Relaxed structures from a DFT study of these cases:
- the reaction Mg* + 2 F* → Mg vacancy + MgF2(g) at a top Mg atom (originally bonded to 5 F) on MgF2(110)
- the reaction Mg* + 2 F* + 2 pyridine(g) → Mg vacancy + MgF2(py)2(g) (py = pyridine) at a top Mg atom (originally bonded to 5 F) on MgF2(110)
- the vacancy left by removing a top Mg atom (originally bonded to 5 F) and 2 F on MgF2(110)
- the etch reaction MgF2(s) + 2 pyridine(g) → MgF2(py)2(g) (py = pyridine) of bulk MgF2 (P42/mnm)
- a top Mg atom (originally bonded to 5 F) carrying 1 py (py = pyridine) on MgF2(110)

They can include metastable forms and reference structures, such as a clean host or a free molecule. Learned potentials proposed many of the starting structures, and made any amorphous part.

A slab (C10F96H10Mg48N2), relaxed in r2SCAN+rVV10 with the first 40 atoms held:
166
Lattice="13.0206 0 0 6.5103 12.1487 0 0 0 30" pbc="T T F"
F 0.002 -0.001 6
F 6.512 -0.001 6
F 6.512 3.036 6
F 13.023 3.036 6
F 6.512 6.074 6
F 13.022 6.073 6
F 6.512 9.111 6
F 13.022 9.111 6
Mg 6.51 1.518 7.135
Mg 13.02 1.518 7.135
Mg 6.51 4.555 7.135
Mg 13.02 4.555 7.135
Mg 6.51 7.592 7.135
Mg 13.02 7.592 7.135
Mg 6.51 10.629 7.135
Mg 13.02 10.629 7.135
F 2.028 1.517 7.167
F 4.482 1.518 7.162
F 8.538 1.517 7.167
F 10.992 1.518 7.162
F 4.481 4.555 7.162
F 8.538 4.554 7.167
F 10.992 4.554 7.162
F 15.048 4.555 7.167
F 4.481 7.592 7.163
F 8.538 7.591 7.167
F 10.992 7.591 7.162
F 15.048 7.592 7.167
F 8.538 10.629 7.167
F 10.992 10.629 7.162
F 15.048 10.629 7.167
F 17.503 10.629 7.162
Mg 3.255 -0.001 7.346
Mg 9.765 -0.001 7.346
Mg 3.255 3.036 7.346
Mg 9.765 3.036 7.346
Mg 3.255 6.074 7.346
Mg 9.765 6.073 7.346
Mg 9.765 9.11 7.346
Mg 16.275 9.111 7.346
F 6.507 -0.001 8.546
F 6.507 3.037 8.545
F 13.019 3.036 8.547
F 6.509 6.072 8.547
F 13.019 6.072 8.547
F 6.507 9.112 8.547
F 13.018 9.112 8.547
F 6.509 12.147 8.545
F 3.256 0.018 9.288
F 3.258 3.018 9.288
F 9.766 3.039 9.253
F 3.258 6.049 9.26
F 9.766 6.076 9.252
F 9.766 9.135 9.259
F 16.279 9.108 9.252
F 16.278 12.145 9.253
Mg 0.002 -0.001 10.515
F 7.812 1.518 10.515
Mg 9.766 1.517 10.518
F 11.72 1.517 10.518
Mg 6.509 3.036 10.515
Mg 13.023 3.038 10.52
F 5.219 4.557 10.548
F 7.811 4.559 10.522
Mg 9.767 4.56 10.52
F 11.72 4.56 10.523
F 14.316 4.556 10.543
Mg 6.511 6.076 10.524
Mg 13.023 6.075 10.526
F 5.213 7.59 10.522
F 7.808 7.594 10.519
Mg 9.766 7.601 10.507
F 11.722 7.592 10.522
F 14.32 7.592 10.519
Mg 16.276 7.583 10.507
Mg 6.51 9.108 10.524
Mg 13.019 9.109 10.526
F 7.803 10.627 10.545
F 11.726 10.628 10.546
F 14.322 10.624 10.52
Mg 16.276 10.624 10.52
F 18.231 10.625 10.525
Mg 13.02 12.146 10.52
F 1.293 1.518 10.558
Mg 3.256 1.518 10.64
F 5.219 1.517 10.561
Mg 3.257 4.528 10.576
Mg 9.765 10.657 10.575
F 9.768 3.039 11.791
F 9.76 6.082 11.792
F 16.279 6.096 11.791
F 9.761 9.088 11.791
F 16.281 9.102 11.793
F 16.272 12.145 11.792
F 3.262 3.051 11.899
F 9.759 12.133 11.899
F 6.56 3.047 12.493
F 12.976 3.045 12.497
F 6.544 6.095 12.516
F 13.003 6.091 12.512
F 6.481 9.089 12.516
F 13.044 9.093 12.512
F 13.071 12.139 12.497
F 19.486 12.137 12.493
Mg 9.783 3.04 13.694
Mg 9.769 6.083 13.697
Mg 16.27 6.07 13.689
Mg 9.774 9.114 13.69
Mg 16.275 9.101 13.697
Mg 16.261 12.143 13.695
F 4.516 4.603 13.842
F 15.019 4.596 13.846
F 8.508 10.581 13.846
F 11.025 10.588 13.843
F 1.989 1.531 13.877
F 4.525 1.505 13.874
Mg 6.52 1.521 13.854
F 8.547 1.533 13.887
F 10.987 1.502 13.883
Mg 13.014 1.514 13.855
Mg 3.266 3.042 13.925
Mg 6.526 4.56 13.867
F 8.548 4.559 13.902
F 10.991 4.569 13.886
Mg 13.02 4.564 13.896
F 4.485 7.591 13.925
Mg 6.512 7.592 13.944
F 8.539 7.593 13.927
F 10.995 7.593 13.907
Mg 13.022 7.592 13.933
F 15.049 7.591 13.91
Mg 6.497 10.624 13.868
Mg 13.024 10.62 13.896
F 15.052 10.616 13.889
F 17.496 10.625 13.9
Mg 9.758 12.142 13.925
F 6.595 0.01 15.032
F 13.009 0 15.037
F 6.522 3.036 15.036
F 12.935 3.026 15.032
F 6.51 6.049 15.078
F 13.007 6.066 15.073
F 6.512 9.135 15.078
F 13.034 9.118 15.072
N 3.238 3.236 16.126
N 9.788 11.954 16.124
H 5.033 4.264 16.209
H 7.996 10.922 16.208
H 5.076 0.809 16.276
H 1.437 2.236 16.279
C 4.304 0.3 16.834
C 2.207 2.751 16.836
C 4.2 3.896 16.792
C 8.823 11.298 16.792
C 4.405 0.158 18.209
C 2.098 2.907 18.208
C 4.165 4.093 18.163
C 8.851 11.117 18.165
H 4.97 4.636 18.641
H 8.044 10.578 18.644
H 5.261 0.576 18.723
H 14.259 2.496 18.721
C 3.093 3.591 18.887
C 9.917 11.629 18.89
H 3.035 3.733 19.96
H 9.968 11.5 19.965

A molecule (C10F2H10MgN2), relaxed in r2SCAN+rVV10:
25
C10F2H10MgN2
Mg -1.469 0.743 -0.84
F -0.931 2.408 -1.293
F -2.728 -0.553 -0.794
N -1.045 0.84 1.247
C -0.335 1.86 1.745
C -0.053 1.971 3.097
C -0.527 0.992 3.96
C -1.272 -0.06 3.443
C -1.511 -0.098 2.079
H -0.013 2.595 1.015
H 0.523 2.811 3.463
H -0.324 1.051 5.022
H -1.667 -0.837 4.084
H -2.099 -0.879 1.608
N 0.082 -0.357 -1.799
C -0.015 -1.684 -1.943
C 0.967 -2.432 -2.57
C 2.087 -1.779 -3.068
C 2.183 -0.401 -2.927
C 1.156 0.275 -2.287
H -0.925 -2.124 -1.547
H 0.852 -3.504 -2.668
H 2.873 -2.336 -3.563
H 3.035 0.145 -3.309
H 1.155 1.352 -2.156
